Relaxed crystal structures

BaAg2F4 (I41/a), relaxed in r2SCAN:
{"group": "I4_1/a", "origin": 2, "cell": {"a": 6.485, "c": 11.709}, "sites": [["Ag", "8c", 0, 0, 0], ["Ba", "4b", 0, 0.25, 0.625], ["F", "16f", 0.1575, 0.0581, 0.8067]]}

Mg3TeSe2 (Cmc21), relaxed in r2SCAN:
{"group": "Cmc2_1", "cell": {"a": 13.037, "b": 7.503, "c": 7.015}, "sites": [["Mg", "8b", 0.1764, 0.343, 0.006], ["Mg", "4a", 0, 0.1864, 0.476], ["Se", "8b", 0.17, 0.3359, 0.3747], ["Te", "4a", 0, 0.1733, 0.8741]]}

In2TeS4 (I4/m), relaxed in HSEsol:
{"group": "I4/m", "cell": {"a": 7.296, "c": 6.717}, "sites": [["In", "4d", 0, 0.5, 0.25], ["Te", "2a", 0, 0, 0], ["S", "8h", 0.1738, 0.3221, 0]]}

LaGa2H2 (P-3m1), relaxed in r2SCAN:
{"group": "P-3m1", "cell": {"a": 4.271, "c": 4.604}, "sites": [["La", "1a", 0, 0, 0], ["Ga", "2d", "1/3", "2/3", 0.4849], ["H", "2d", "1/3", "2/3", 0.0721]]}

Mg3TeSe2 (C2/c), relaxed in r2SCAN:
{"group": "C2/c", "cell": {"a": 6.914, "b": 11.982, "c": 6.895, "beta": 109.29}, "sites": [["Mg", "8f", 0.2723, 0.0906, 0.0001], ["Mg", "4d", 0.25, 0.25, 0.5], ["Te", "4e", 0, 0.0812, 0.25], ["Se", "4e", 0, 0.4167, 0.25], ["Se", "4e", 0, 0.7492, 0.25]]}

BaAg2F4 (Pnma), relaxed in r2SCAN:
{"group": "Pnma", "cell": {"a": 9.949, "b": 3.825, "c": 11.859}, "sites": [["Ba", "4c", 0.7053, 0.25, 0.6641], ["Ag", "4c", 0.4628, 0.25, 0.087], ["Ag", "4c", 0.3775, 0.25, 0.597], ["F", "4c", 0.2593, 0.25, 0.1828], ["F", "4c", 0.1856, 0.25, 0.4684], ["F", "4c", 0.4734, 0.25, 0.7921], ["F", "4c", 0.4588, 0.25, 0.4055]]}

Na2BaF4 (Pnma), no spin, relaxed in r2SCAN:
{"group": "Pnma", "cell": {"a": 9.959, "b": 3.55, "c": 11.943}, "sites": [["Ba", "4c", 0.7514, 0.25, 0.6599], ["Na", "4c", 0.4234, 0.25, 0.1042], ["Na", "4c", 0.4233, 0.25, 0.6064], ["F", "4c", 0.2138, 0.25, 0.1758], ["F", "4c", 0.1308, 0.25, 0.4725], ["F", "4c", 0.516, 0.25, 0.7834], ["F", "4c", 0.419, 0.25, 0.4199]]}
